Relaxed point defects in CaNaSiTe3 (C2/m)

Each is one defect in a periodic cell, named by the atoms that it adds and removes. Nearby atoms may have rearranged, and its site needn't be the most stable one. Unless it was free, the lattice is the bulk crystal's, which may come from another functional.

One Ca vacancy (Ca7Na8Si8Te24, charge -2), relaxed in r2SCAN:
47
Lattice="6.2416 -6.4851 -8.0713 6.2416 6.4851 -8.0713 8.8066 -6.4851 8.1219" pbc="T T T"
Si 12.502 0.002 -14.974
Na 11.224 -2.219 -12.102
Te 12.533 -4.403 -9.953
Te 8.836 -2.059 -10.044
Te 12.437 0.033 -10.015
Te 8.841 2.075 -9.982
Si 10.026 -0.038 -9.231
Ca 9.888 -4.253 -8.057
Ca 13.766 -2.155 -8.051
Ca 17.65 -4.25 -8.049
Si 13.757 -6.465 -6.883
Si 9.989 0.009 -6.88
Te 15.004 -4.401 -6.152
Te 11.243 2.099 -6.154
Te 7.392 4.318 -6.192
Te 11.359 -6.456 -6.091
Te 18.892 -6.495 -6.067
Te 7.414 -4.424 -6.134
Te 11.233 -2.072 -6.126
Te 7.654 -0.014 -6.021
Na 5.016 -4.232 -4.083
Na 8.746 -2.277 -4.064
Na 8.753 2.228 -4.058
Na 12.547 -8.766 -3.968
Na 12.542 -4.252 -3.978
Na 16.317 -2.227 -4.01
Te 13.639 -6.497 -2.018
Te 2.402 -0.013 -1.966
Te 13.885 -10.91 -1.9
Te 10.061 -8.553 -1.903
Te 10.052 -4.383 -1.88
Te 6.318 -2.06 -1.901
Te 9.935 0.034 -1.94
Te 13.903 -2.167 -1.842
Si 11.306 -6.471 -1.153
Si 7.538 0.019 -1.147
Ca 15.052 -4.522 0.042
Ca 7.528 -4.298 0.022
Ca 3.74 -2.159 0.022
Ca 11.313 -2.157 0.019
Si 11.268 -6.524 1.198
Te 12.458 -4.413 1.944
Te 8.736 -2.056 1.944
Te 12.461 -8.544 2.006
Te 8.857 -6.456 1.986
Na 10.046 -4.247 4.12
Si 8.792 -6.485 6.944

One Ca vacancy (Ca7Na8Si8Te24, charge -1, atomic moments summing to 0.6 μB), relaxed in r2SCAN:
47
Lattice="6.2416 -6.4851 -8.0713 6.2416 6.4851 -8.0713 8.8066 -6.4851 8.1219" pbc="T T T"
Si 12.453 -0.095 -14.992
Na 11.205 -2.244 -12.073
Te 12.571 -4.392 -9.973
Te 8.829 -2.049 -10.028
Te 12.437 0.051 -10.046
Te 8.829 2.079 -9.974
Si 10.032 -0.027 -9.237
Ca 9.962 -4.271 -8.128
Ca 13.768 -2.134 -8.051
Ca 6.247 2.013 -8.078
Ca 17.577 -4.271 -7.978
Si 13.749 -6.465 -6.884
Si 9.99 -0.003 -6.887
Te 7.19 -4.27 -6.502
Te 18.866 -6.556 -6.062
Te 11.342 -6.469 -6.102
Te 14.969 -4.394 -6.131
Te 11.206 -2.105 -6.139
Te 7.638 -0.019 -6.063
Te 11.252 2.071 -6.124
Te 7.452 4.372 -6.105
Na 4.94 -4.218 -4.087
Na 8.756 -2.207 -4.066
Na 12.538 -8.696 -3.964
Na 12.533 -4.31 -3.984
Na 16.327 -2.244 -4.027
Na 8.768 2.171 -4.044
Te 13.658 -6.503 -1.971
Te 2.428 -0.067 -1.975
Te 10.088 -8.588 -1.89
Te 10.041 -4.412 -1.911
Te 6.335 -2.06 -1.916
Te 13.843 -2.119 -1.927
Te 9.954 0.019 -1.926
Te 14.106 -10.759 -1.54
Si 11.305 -6.485 -1.147
Si 7.545 0.019 -1.149
Ca 7.528 -4.301 0.019
Ca 3.776 -2.193 0.029
Ca 11.278 -2.195 0.009
Si 11.263 -6.514 1.202
Te 12.469 -4.408 1.937
Te 12.462 -8.537 1.996
Te 8.859 -6.435 2.014
Te 8.719 -2.057 1.954
Na 10.118 -4.211 4.122
Si 8.842 -6.583 6.955

One Si vacancy (Ca8Na8Si7Te24, charge +2), loosely relaxed in r2SCAN:
47
Lattice="6.2416 -6.4851 -8.0713 6.2416 6.4851 -8.0713 8.8066 -6.4851 8.1219" pbc="T T T"
Na 11.252 -2.31 -12.017
Te 12.387 0.064 -10.068
Te 12.724 -4.359 -10.042
Te 8.723 2.077 -9.962
Te 8.796 -2.092 -9.919
Si 10.006 0.03 -9.232
Ca 10.252 -4.292 -8.203
Ca 13.816 -2.078 -8.054
Ca 17.49 -4.253 -7.994
Ca 6.228 2.182 -8.028
Si 13.768 -6.434 -6.878
Si 10.009 0.029 -6.898
Te 6.397 -6.207 -6.725
Te 11.192 -2.082 -6.161
Te 11.348 -6.469 -6.12
Te 14.951 -4.351 -6.101
Te 11.216 2.105 -6.126
Te 7.556 4.337 -6.079
Te 7.629 0.022 -6.049
Te 18.776 -6.479 -5.926
Na 12.457 -4.194 -4.051
Na 12.514 -8.647 -4.021
Na 16.275 -2.235 -4.01
Na 4.788 -4.124 -3.874
Na 8.922 -2.063 -3.939
Na 8.967 2.188 -3.924
Te 13.675 -6.353 -1.997
Te 10.126 -8.517 -1.886
Te 10.05 -4.393 -1.9
Te 6.406 -2.054 -1.932
Te 2.419 0.04 -1.934
Te 10.02 0.025 -1.891
Te 13.873 -10.813 -1.761
Te 13.854 -2.036 -1.826
Si 11.304 -6.432 -1.122
Si 7.607 0.021 -1.144
Ca 15.004 -8.379 -0.04
Ca 3.837 -2.181 -0.048
Ca 11.247 -2.193 0.045
Ca 7.553 -4.287 0.06
Si 11.318 -6.446 1.223
Te 12.551 -8.54 1.979
Te 8.932 -6.451 2.047
Te 12.508 -4.368 2.006
Te 8.746 -2.002 1.993
Na 10.05 -4.179 4.073
Si 8.82 -6.448 6.867

One Si vacancy (Ca8Na8Si7Te24, charge -2), relaxed in r2SCAN:
47
Lattice="6.2416 -6.4851 -8.0713 6.2416 6.4851 -8.0713 8.8066 -6.4851 8.1219" pbc="T T T"
Na 11.269 -2.031 -12.341
Te 12.542 -4.405 -10.007
Te 8.856 -2.075 -10.023
Te 12.432 0.004 -10.034
Te 8.857 2.079 -10.022
Si 10.032 0.002 -9.242
Ca 17.526 -4.331 -8.128
Ca 13.764 -2.191 -8.072
Ca 10.002 -4.334 -8.021
Si 13.768 -6.482 -6.896
Si 10.017 -0.003 -6.899
Te 19.052 -6.489 -6.462
Te 7.371 -4.506 -6.4
Te 7.368 4.508 -6.393
Te 14.993 -4.401 -6.139
Te 11.233 -2.076 -6.123
Te 7.616 -0.004 -6.126
Te 11.236 2.067 -6.123
Te 11.413 -6.489 -6.013
Na 5.031 -4.454 -4.274
Na 8.606 -2.418 -4.23
Na 8.605 2.422 -4.236
Na 12.658 -8.875 -3.87
Na 12.669 -4.078 -3.856
Na 16.247 -2.039 -3.796
Te 9.881 0.002 -2.063
Te 10.05 -8.555 -1.953
Te 10.05 -4.41 -1.95
Te 13.666 -6.483 -1.949
Te 6.298 -2.081 -1.929
Te 13.916 -10.995 -1.676
Te 13.916 -1.975 -1.669
Te 2.235 -0.002 -1.617
Si 11.266 -6.483 -1.171
Si 7.528 0 -1.179
Ca 11.282 -2.153 -0.055
Ca 15.045 -8.677 0.025
Ca 7.526 -4.292 0.005
Ca 15.048 -4.292 0.031
Ca 3.757 -2.155 0.055
Si 11.251 -6.488 1.174
Te 8.752 -2.075 1.937
Te 12.429 -8.565 1.952
Te 8.853 -6.488 1.973
Te 12.425 -4.407 1.95
Na 10.007 -4.451 4.278
Si 8.8 -6.479 8.091

One Si vacancy (Ca8Na8Si7Te24, charge -4), relaxed in r2SCAN:
47
Lattice="6.2416 -6.4851 -8.0713 6.2416 6.4851 -8.0713 8.8066 -6.4851 8.1219" pbc="T T T"
Na 11.281 -1.977 -12.411
Te 12.556 -4.387 -9.988
Te 8.862 -2.095 -10.026
Te 12.423 0.003 -10.039
Te 8.857 2.093 -10.027
Si 10.015 0.001 -9.261
Ca 17.583 -4.372 -8.125
Ca 13.763 -2.187 -8.075
Ca 9.943 -4.377 -8.015
Si 13.771 -6.483 -6.893
Si 10.007 -0.002 -6.922
Te 18.805 -6.489 -6.289
Te 7.455 -4.405 -6.232
Te 14.972 -4.384 -6.153
Te 11.246 -2.064 -6.154
Te 7.602 0 -6.181
Te 11.248 2.059 -6.156
Te 7.455 4.402 -6.234
Te 11.418 -6.487 -6.002
Na 5.032 -4.519 -4.341
Na 8.604 -2.368 -4.238
Na 8.616 2.37 -4.241
Na 12.669 -8.865 -3.836
Na 12.667 -4.103 -3.838
Na 16.253 -1.988 -3.745
Te 9.867 0.004 -2.063
Te 10.042 -8.545 -1.92
Te 13.686 -6.482 -1.892
Te 10.041 -4.422 -1.921
Te 6.311 -2.096 -1.912
Te 13.832 -10.893 -1.832
Te 13.827 -2.074 -1.835
Te 2.472 0.002 -1.786
Si 11.282 -6.483 -1.151
Si 7.514 0.001 -1.174
Ca 11.337 -2.11 -0.058
Ca 15.047 -8.778 0.028
Ca 7.523 -4.297 -0.004
Ca 15.045 -4.19 0.026
Ca 3.7 -2.109 0.056
Si 11.267 -6.485 1.188
Te 8.727 -2.097 1.916
Te 12.425 -8.575 1.96
Te 8.858 -6.484 1.962
Te 12.42 -4.391 1.955
Na 10.012 -4.492 4.328
Si 8.806 -6.488 8.083

One Si vacancy (Ca8Na8Si7Te24, charge +1, atomic moments summing to 0.5 μB), loosely relaxed in r2SCAN:
47
Lattice="6.2416 -6.4851 -8.0713 6.2416 6.4851 -8.0713 8.8066 -6.4851 8.1219" pbc="T T T"
Na 11.334 -2.201 -12.17
Te 12.68 -4.364 -10.054
Te 12.388 0.059 -10.093
Te 8.819 -2.117 -9.952
Te 8.729 2.057 -9.957
Si 10.007 0.005 -9.242
Ca 10.217 -4.328 -8.193
Ca 17.479 -4.218 -8.06
Ca 13.795 -2.087 -8.085
Ca 6.277 2.177 -7.941
Si 13.765 -6.427 -6.892
Si 10.025 -0.017 -6.904
Te 6.354 -6.027 -6.607
Te 11.204 -2.131 -6.172
Te 11.362 -6.474 -6.1
Te 14.946 -4.333 -6.129
Te 7.639 -0.097 -6.065
Te 11.296 2.014 -6.132
Te 7.687 4.219 -6.065
Te 18.653 -6.309 -5.952
Na 12.511 -8.659 -4.023
Na 12.515 -4.181 -4.012
Na 16.249 -2.201 -3.967
Na 8.899 -2.109 -3.954
Na 8.912 2.214 -4.008
Na 4.772 -4.136 -3.913
Te 13.705 -6.368 -1.959
Te 10.104 -8.467 -1.922
Te 10.112 -4.337 -1.88
Te 6.382 -2.058 -1.933
Te 2.396 0.032 -1.883
Te 9.992 0.031 -1.925
Te 13.849 -10.836 -1.84
Te 13.888 -2.02 -1.704
Si 7.585 0.029 -1.162
Si 11.323 -6.416 -1.124
Ca 15.007 -8.5 -0.046
Ca 7.568 -4.292 0.018
Ca 3.824 -2.225 0.012
Ca 11.276 -2.121 0.094
Si 11.311 -6.435 1.217
Te 12.517 -8.535 1.963
Te 8.916 -6.454 2.016
Te 12.49 -4.362 2.024
Te 8.722 -2.012 1.977
Na 10.038 -4.209 4.088
Si 8.82 -6.396 7.024

One Si vacancy (Ca8Na8Si7Te24, charge -1, atomic moments summing to 0.5 μB), relaxed in r2SCAN:
47
Lattice="6.2416 -6.4851 -8.0713 6.2416 6.4851 -8.0713 8.8066 -6.4851 8.1219" pbc="T T T"
Na 11.229 -2.033 -12.318
Te 12.554 -4.402 -10.022
Te 8.831 -2.078 -10.003
Te 12.417 0.003 -10.049
Te 8.829 2.078 -10.004
Si 10.023 0.001 -9.239
Ca 10.034 -4.333 -8.05
Ca 17.492 -4.332 -8.095
Ca 13.762 -2.186 -8.075
Si 13.76 -6.485 -6.897
Si 10.019 -0.002 -6.896
Te 19.044 -6.485 -6.454
Te 7.346 -4.567 -6.429
Te 7.344 4.569 -6.427
Te 14.97 -4.399 -6.126
Te 11.225 -2.078 -6.121
Te 7.614 0 -6.107
Te 11.226 2.074 -6.121
Te 11.396 -6.489 -6.028
Na 4.989 -4.444 -4.244
Na 8.635 -2.389 -4.192
Na 8.638 2.394 -4.195
Na 12.645 -8.862 -3.894
Na 12.641 -4.101 -3.889
Na 16.299 -2.034 -3.819
Te 10.064 -8.561 -1.954
Te 13.67 -6.484 -1.966
Te 10.061 -4.408 -1.952
Te 9.89 0.003 -2.047
Te 6.31 -2.084 -1.948
Te 13.941 -11.054 -1.645
Te 13.939 -1.917 -1.64
Te 2.241 0.001 -1.613
Si 11.266 -6.484 -1.174
Si 7.526 0 -1.181
Ca 15.044 -8.61 0.025
Ca 15.047 -4.361 0.027
Ca 7.523 -4.297 -0.001
Ca 3.791 -2.155 0.022
Ca 11.25 -2.151 -0.024
Si 11.26 -6.487 1.169
Te 12.453 -8.565 1.934
Te 12.453 -4.407 1.931
Te 8.733 -2.083 1.945
Te 8.865 -6.487 1.977
Na 10.056 -4.451 4.251
Si 8.799 -6.482 8.095

One Si vacancy (Ca8Na8Si7Te24, charge -3, atomic moments summing to 0.5 μB), relaxed in r2SCAN:
47
Lattice="6.2416 -6.4851 -8.0713 6.2416 6.4851 -8.0713 8.8066 -6.4851 8.1219" pbc="T T T"
Na 11.276 -2.004 -12.377
Te 12.542 -4.399 -9.997
Te 8.858 -2.083 -10.025
Te 12.429 0.001 -10.034
Te 8.857 2.083 -10.025
Si 10.025 0.001 -9.249
Ca 17.553 -4.349 -8.134
Ca 13.762 -2.191 -8.073
Ca 9.971 -4.353 -8.013
Si 13.765 -6.482 -6.895
Si 10.014 -0.002 -6.907
Te 18.95 -6.483 -6.388
Te 7.409 -4.458 -6.318
Te 7.406 4.455 -6.317
Te 7.611 0.001 -6.151
Te 14.984 -4.394 -6.148
Te 11.241 -2.071 -6.138
Te 11.24 2.067 -6.136
Te 11.413 -6.489 -6.006
Na 5.039 -4.485 -4.302
Na 8.6 -2.407 -4.246
Na 8.601 2.411 -4.241
Na 12.684 -8.891 -3.829
Na 12.682 -4.078 -3.832
Na 16.26 -2.009 -3.769
Te 9.869 0.002 -2.063
Te 10.044 -8.549 -1.938
Te 13.675 -6.484 -1.921
Te 10.043 -4.415 -1.936
Te 6.298 -2.089 -1.925
Te 13.877 -10.943 -1.756
Te 13.874 -2.024 -1.758
Te 2.335 0.004 -1.69
Si 11.272 -6.482 -1.164
Si 7.516 -0.002 -1.177
Ca 11.31 -2.132 -0.061
Ca 15.046 -8.726 0.026
Ca 7.521 -4.293 0
Ca 15.045 -4.243 0.025
Si 15.041 0 0.015
Ca 3.726 -2.133 0.059
Si 11.258 -6.488 1.178
Te 12.422 -4.4 1.95
Te 8.74 -2.086 1.924
Te 12.426 -8.572 1.955
Te 8.856 -6.485 1.968
Na 10.019 -4.473 4.305

One Te vacancy (Ca8Na8Si8Te23, charge +2), relaxed in r2SCAN:
47
Lattice="6.2416 -6.4851 -8.0713 6.2416 6.4851 -8.0713 8.8066 -6.4851 8.1219" pbc="T T T"
Na 11.241 -2.287 -12.047
Te 12.725 -4.376 -10.059
Te 12.372 0.003 -10.06
Te 8.72 2.033 -9.969
Te 8.779 -2.131 -9.937
Si 9.991 -0.024 -9.225
Ca 10.252 -4.324 -8.231
Ca 17.49 -4.302 -8.01
Ca 13.818 -2.122 -8.046
Ca 6.303 2.117 -7.916
Si 5.802 5.739 -7.347
Si 13.734 -6.463 -6.883
Si 9.987 -0.04 -6.891
Te 11.197 -2.137 -6.166
Te 11.311 -6.482 -6.137
Te 14.941 -4.395 -6.092
Te 11.175 2.05 -6.137
Te 7.509 4.488 -6.109
Te 18.848 -6.525 -6.034
Te 7.608 -0.133 -6.04
Na 12.418 -4.255 -4.05
Na 12.458 -8.642 -4.039
Na 16.334 -2.266 -4.017
Na 8.885 2.12 -4.005
Na 4.849 -4.206 -3.894
Na 8.918 -2.137 -3.928
Te 13.666 -6.32 -1.972
Te 2.476 0.046 -2.036
Te 13.83 -10.776 -1.882
Te 10.121 -8.541 -1.893
Te 10.035 -4.403 -1.874
Te 6.362 -2.077 -1.94
Te 9.993 -0.015 -1.899
Te 13.877 -1.974 -1.611
Si 7.579 -0.008 -1.152
Si 11.292 -6.451 -1.115
Ca 14.963 -8.422 -0.093
Ca 7.494 -4.342 0.04
Ca 3.8 -2.2 -0.047
Ca 11.148 -2.203 0.128
Si 11.307 -6.481 1.228
Te 12.544 -8.582 1.966
Te 12.503 -4.399 2.002
Te 8.62 -2.081 1.992
Te 8.921 -6.484 2.059
Na 10.049 -4.145 4.027
Si 8.938 -6.236 6.869

One Te vacancy (Ca8Na8Si8Te23, charge +1, atomic moments summing to 0.5 μB), loosely relaxed in r2SCAN:
47
Lattice="6.2416 -6.4851 -8.0713 6.2416 6.4851 -8.0713 8.8066 -6.4851 8.1219" pbc="T T T"
Na 11.263 -2.215 -12.07
Te 12.702 -4.384 -10.047
Te 12.372 0.024 -10.041
Te 8.714 2.048 -9.951
Te 8.793 -2.133 -9.932
Si 9.983 -0.01 -9.222
Ca 10.216 -4.37 -8.223
Ca 17.515 -4.293 -8.015
Ca 13.806 -2.123 -8.048
Ca 6.226 2.326 -7.962
Si 5.662 5.507 -7.222
Si 13.776 -6.48 -6.886
Si 9.98 -0.025 -6.892
Te 11.159 -2.152 -6.186
Te 11.36 -6.511 -6.117
Te 14.956 -4.388 -6.118
Te 7.588 -0.06 -6.083
Te 11.219 2.036 -6.133
Te 7.615 4.573 -5.983
Te 18.805 -6.41 -5.926
Na 12.462 -4.238 -4.076
Na 8.826 2.182 -4.068
Na 12.542 -8.7 -3.99
Na 16.328 -2.239 -4.014
Na 4.832 -4.211 -3.899
Na 8.909 -2.098 -3.939
Te 13.807 -2.081 -2.085
Te 13.68 -6.328 -1.974
Te 10.117 -8.525 -1.894
Te 10.068 -4.365 -1.866
Te 6.364 -2.072 -1.939
Te 2.38 -0.004 -1.914
Te 9.999 0.01 -1.923
Te 13.875 -10.851 -1.781
Si 7.594 -0.006 -1.154
Si 11.302 -6.435 -1.129
Ca 14.97 -8.412 -0.09
Ca 7.534 -4.317 0.033
Ca 3.789 -2.205 -0.011
Ca 11.341 -2.148 0.086
Si 11.309 -6.464 1.215
Te 12.541 -8.559 1.964
Te 8.92 -6.478 2.033
Te 12.489 -4.394 2.033
Te 8.707 -2.082 1.957
Na 10.018 -4.21 4.092
Si 8.769 -6.518 6.914

One interstitial Ca atom (Ca9Na8Si8Te24, charge +2), relaxed in r2SCAN:
49
Lattice="6.2416 -6.4851 -8.0713 6.2416 6.4851 -8.0713 8.8066 -6.4851 8.1219" pbc="T T T"
Si 12.447 -0.033 -14.976
Na 11.168 -2.369 -12.112
Te 12.607 -4.435 -9.987
Te 8.803 -2.125 -10.021
Te 12.426 -0.027 -10.017
Te 8.795 2.044 -10.024
Si 9.979 -0.037 -9.271
Ca 10.045 -4.34 -8.111
Ca 6.259 2.087 -8.094
Ca 17.555 -4.393 -8.039
Ca 13.771 -2.213 -8.022
Si 13.834 -6.519 -6.859
Si 10.034 -0.04 -6.926
Te 11.381 -6.527 -6.116
Te 7.469 -4.45 -6.1
Te 15.015 -4.433 -6.112
Te 11.212 -2.124 -6.145
Te 7.627 -0.046 -6.148
Te 11.197 2.051 -6.142
Te 7.468 4.384 -6.1
Te 18.898 -6.519 -6.004
Na 12.643 -8.86 -4.022
Ca 8.793 -6.519 -4.037
Na 4.918 -4.167 -4.04
Na 12.642 -4.183 -4.026
Na 16.31 -2.242 -4.006
Na 8.794 -2.101 -4.03
Na 8.762 2.018 -4.036
Te 10.104 -8.588 -1.967
Te 13.716 -6.516 -2.011
Te 10.097 -4.447 -1.964
Te 2.434 -0.035 -1.975
Te 13.886 -10.932 -1.853
Te 6.368 -2.118 -1.918
Te 9.946 -0.03 -1.928
Te 13.888 -2.12 -1.845
Si 11.36 -6.517 -1.161
Si 7.544 -0.034 -1.133
Ca 15.063 -8.648 0.015
Ca 3.8 -2.223 -0.048
Ca 11.313 -2.156 0.033
Ca 7.524 -4.334 0.058
Si 11.285 -6.517 1.179
Te 12.493 -8.6 1.902
Te 12.492 -4.435 1.906
Te 8.902 -6.519 1.982
Te 8.777 -2.116 1.962
Na 10.082 -4.319 4.07
Si 8.857 -6.524 6.95

One interstitial Si atom (Ca8Na8Si9Te24, charge +2), relaxed in r2SCAN:
49
Lattice="6.2416 -6.4851 -8.0713 6.2416 6.4851 -8.0713 8.8066 -6.4851 8.1219" pbc="T T T"
Si 12.439 0.114 -15.004
Na 11.241 -2.113 -12.128
Te 12.443 0.129 -10.065
Te 8.841 -1.97 -10.014
Te 8.845 2.195 -10.019
Te 12.503 -4.351 -9.929
Si 10.054 0.114 -9.272
Ca 17.534 -4.224 -8.121
Ca 13.78 -2.067 -8.14
Ca 9.961 -4.191 -8.047
Si 9.969 0.121 -6.937
Si 13.79 -6.364 -6.827
Te 7.424 -4.301 -6.18
Te 7.57 0.1 -6.172
Te 7.395 4.508 -6.189
Te 18.858 -6.357 -6.078
Te 14.976 -4.264 -6.147
Te 11.225 -1.941 -6.14
Te 11.181 2.175 -6.052
Te 11.424 -6.485 -5.86
Si 12.588 -8.314 -4.063
Na 5.015 -4.153 -4.056
Na 8.672 -2.162 -4.052
Na 12.548 0.132 -4.061
Na 8.603 2.29 -4.053
Na 12.519 -4.036 -4.03
Na 16.398 -2.169 -4.019
Te 13.631 -6.488 -2.2
Te 10.141 -8.475 -2.11
Te 13.87 -10.787 -2.028
Te 2.448 0.091 -1.958
Te 10.082 -4.269 -1.907
Te 6.284 -2.014 -1.852
Te 13.836 -1.934 -1.943
Te 9.862 0.045 -1.895
Si 11.253 -6.393 -1.245
Si 7.462 0.06 -1.099
Ca 15.071 -8.571 -0.04
Ca 7.517 -4.227 0.05
Ca 15.103 -4.199 -0.048
Ca 3.743 -2.081 0.051
Ca 11.304 -2.076 0.068
Si 11.364 -6.428 1.099
Te 12.53 -8.508 1.861
Te 8.965 -6.422 1.908
Te 12.572 -4.355 1.857
Te 8.648 -1.967 2.156
Na 10.248 -4.212 4.053
Si 8.853 -6.356 6.925

One interstitial Si atom (Ca8Na8Si9Te24, charge +4), relaxed in r2SCAN:
49
Lattice="6.2416 -6.4851 -8.0713 6.2416 6.4851 -8.0713 8.8066 -6.4851 8.1219" pbc="T T T"
Si 12.423 0.001 -14.803
Te 13.831 -1.844 -13.686
Na 11.022 -2.566 -12.111
Te 12.607 -4.42 -10.022
Te 8.738 -2.148 -10.013
Te 8.745 2.141 -10.011
Te 12.472 -0.007 -9.938
Si 9.85 -0.006 -9.365
Ca 10.095 -4.346 -8.057
Ca 17.556 -4.461 -7.982
Ca 13.753 -2.27 -7.989
Si 10.084 -0.007 -7.001
Si 13.815 -6.485 -6.881
Te 7.643 -0.002 -6.269
Te 11.196 -2.085 -6.156
Te 11.201 2.068 -6.16
Te 11.431 -6.486 -6.068
Te 15.053 -4.424 -6.12
Te 18.882 -6.485 -5.845
Te 7.595 -4.645 -5.615
Na 12.622 -8.825 -4.119
Na 12.628 -4.153 -4.115
Na 8.78 -1.935 -4.077
Na 8.784 1.928 -4.076
Na 4.787 -3.922 -4.039
Na 16.217 -2.145 -4.032
Si 8.184 -6.489 -3.676
Te 9.757 -8.351 -2.326
Te 9.756 -4.626 -2.336
Te 13.567 -6.49 -2.131
Te 6.362 -2.064 -1.953
Te 2.422 -0.005 -1.884
Te 9.972 -0.003 -1.948
Te 13.892 -10.923 -1.749
Te 13.888 -2.059 -1.746
Si 11.203 -6.486 -1.311
Si 7.563 -0.001 -1.148
Ca 14.962 -8.515 -0.067
Ca 14.964 -4.464 -0.069
Ca 3.853 -2.148 0.021
Ca 7.516 -4.219 0.073
Ca 11.313 -2.023 0.096
Si 11.141 -6.488 1.046
Te 12.399 -8.538 1.778
Te 12.401 -4.439 1.777
Te 8.804 -6.485 1.927
Te 8.805 -2.065 1.95
Na 9.975 -4.35 4.041
Si 8.879 -6.492 7.101

One interstitial Si atom (Ca8Na8Si9Te24, charge -2), loosely relaxed in r2SCAN:
49
Lattice="6.2416 -6.4851 -8.0713 6.2416 6.4851 -8.0713 8.8066 -6.4851 8.1219" pbc="T T T"
Si 12.448 0.031 -15.032
Na 11.354 -2.251 -12.078
Te 8.688 1.875 -10.124
Te 12.605 -4.455 -9.983
Te 12.425 0.064 -9.986
Te 8.974 -2.278 -9.873
Si 10.022 -0.083 -9.208
Ca 13.779 -2.169 -8.083
Ca 17.515 -4.363 -7.994
Ca 6.27 2.132 -8.026
Ca 10.14 -4.569 -7.737
Si 13.743 -6.565 -6.922
Si 9.998 0.018 -6.873
Si 11.523 -7.041 -6.783
Te 7.485 4.458 -6.258
Te 7.233 -4.284 -6.239
Te 11.006 2.264 -6.226
Te 14.922 -4.422 -6.148
Te 11.315 -1.999 -6.14
Te 7.581 -0.1 -6.109
Te 18.889 -6.526 -6.038
Te 10.468 -5.905 -4.807
Na 12.414 -8.387 -4.226
Na 8.947 -2.483 -4.066
Na 4.994 -4.264 -4.013
Na 12.66 -4.066 -3.977
Na 16.314 -2.244 -4.045
Na 8.723 2.239 -4.032
Te 2.36 0.108 -2.051
Te 13.754 -10.891 -1.969
Te 6.494 -2.146 -2.028
Te 10.046 -0.007 -2.049
Te 13.65 -6.404 -1.919
Te 13.916 -2.113 -1.872
Te 10.127 -8.615 -1.816
Te 9.976 -4.373 -1.618
Si 7.654 -0.036 -1.181
Si 11.257 -6.473 -1.093
Ca 3.71 -2.234 -0.357
Ca 15.036 -8.628 -0.106
Ca 11.345 -2.147 0.038
Ca 7.457 -4.187 0.233
Si 11.291 -6.497 1.241
Te 12.54 -8.571 1.955
Te 8.889 -6.511 2.047
Te 12.531 -4.421 1.985
Te 8.954 -2.02 2.01
Na 10.03 -4.16 4.06
Si 8.788 -6.431 6.892

One interstitial Si atom (Ca8Na8Si9Te24, charge -4), loosely relaxed in r2SCAN:
49
Lattice="6.2416 -6.4851 -8.0713 6.2416 6.4851 -8.0713 8.8066 -6.4851 8.1219" pbc="T T T"
Si 12.528 -0.209 -14.628
Na 11.26 -2 -12.191
Te 8.614 2.214 -10.553
Te 8.695 -2.149 -10.151
Te 12.558 -4.392 -10.019
Te 12.089 0.064 -9.835
Si 9.548 0.11 -9.248
Ca 17.437 -4.277 -8.099
Ca 6.521 2.086 -8.112
Ca 10.015 -4.214 -7.956
Ca 13.625 -2.131 -7.935
Si 13.766 -6.459 -6.961
Si 9.526 -0.013 -6.979
Si 10.284 2.199 -6.924
Te 11.353 -6.684 -6.319
Te 8.258 3.929 -6.301
Te 18.727 -6.407 -6.155
Te 7.408 -4.356 -6.151
Te 15.013 -4.425 -6.166
Te 7.108 -0.113 -6.03
Te 11.46 -2.476 -5.901
Te 11.889 1.84 -4.972
Na 8.912 -2.174 -4.32
Na 5.005 -4.352 -4.135
Na 8.804 1.918 -4.119
Na 12.494 -8.43 -3.995
Na 12.461 -4.419 -3.972
Na 16.059 -2.027 -4.036
Te 6.544 -2.134 -2.076
Te 9.956 0.011 -1.991
Te 2.272 0.254 -2.004
Te 9.951 -8.468 -1.855
Te 13.614 -6.443 -1.892
Te 13.783 -10.971 -1.751
Te 9.903 -4.391 -1.81
Te 13.893 -2.09 -1.74
Si 7.567 0.013 -1.22
Si 11.191 -6.413 -1.097
Ca 3.808 -2.036 -0.663
Ca 15.001 -8.695 0.019
Ca 11.285 -2.142 -0.015
Ca 7.068 -4.227 0.338
Si 11.28 -6.418 1.227
Te 12.372 -8.571 1.945
Te 12.485 -4.309 1.935
Te 8.785 -2.006 1.88
Te 8.875 -6.372 1.999
Na 9.831 -4.128 4.043
Si 8.794 -6.489 7.275

One interstitial Si atom (Ca8Na8Si9Te24, charge +3, atomic moments summing to 0.5 μB), relaxed in r2SCAN:
49
Lattice="6.2416 -6.4851 -8.0713 6.2416 6.4851 -8.0713 8.8066 -6.4851 8.1219" pbc="T T T"
Si 12.448 0.11 -14.999
Na 11.249 -2.099 -12.138
Te 8.822 -1.946 -10.06
Te 12.45 0.1 -10.053
Te 8.854 2.194 -10.018
Te 12.512 -4.372 -9.891
Si 10.052 0.109 -9.27
Ca 17.573 -4.267 -8.134
Ca 9.903 -4.145 -8.093
Ca 13.693 -2.092 -8.071
Ca 6.358 2.339 -8.108
Si 9.939 0.119 -6.936
Si 13.794 -6.349 -6.799
Te 7.411 -4.293 -6.181
Te 7.538 0.077 -6.183
Te 18.858 -6.386 -6.088
Te 15.013 -4.268 -6.144
Te 11.174 -1.952 -6.12
Te 7.438 4.541 -6.139
Te 11.161 2.15 -6.041
Te 11.406 -6.428 -5.836
Na 5.013 -4.159 -4.062
Na 8.615 -2.153 -4.056
Na 8.529 2.228 -4.068
Si 12.53 -8.037 -4.035
Na 12.523 -3.957 -4.04
Na 16.452 -2.16 -4.019
Na 12.526 0.113 -4.034
Te 10.34 -8.482 -2.323
Te 13.646 -6.424 -2.231
Te 13.899 -10.824 -2.031
Te 13.89 -1.955 -1.961
Te 10.046 -4.268 -1.926
Te 9.858 0.031 -1.882
Te 2.479 0.079 -1.946
Te 6.29 -2.041 -1.818
Si 11.262 -6.348 -1.263
Si 7.465 0.029 -1.073
Ca 15.08 -8.586 -0.062
Ca 11.375 -2.093 -0.003
Ca 7.492 -4.268 0.069
Ca 3.742 -2.099 0.058
Si 11.362 -6.455 1.081
Te 12.539 -8.526 1.821
Te 12.557 -4.367 1.819
Te 8.967 -6.455 1.885
Te 8.477 -1.996 2.335
Na 10.289 -4.262 4.058
Si 8.884 -6.368 6.931
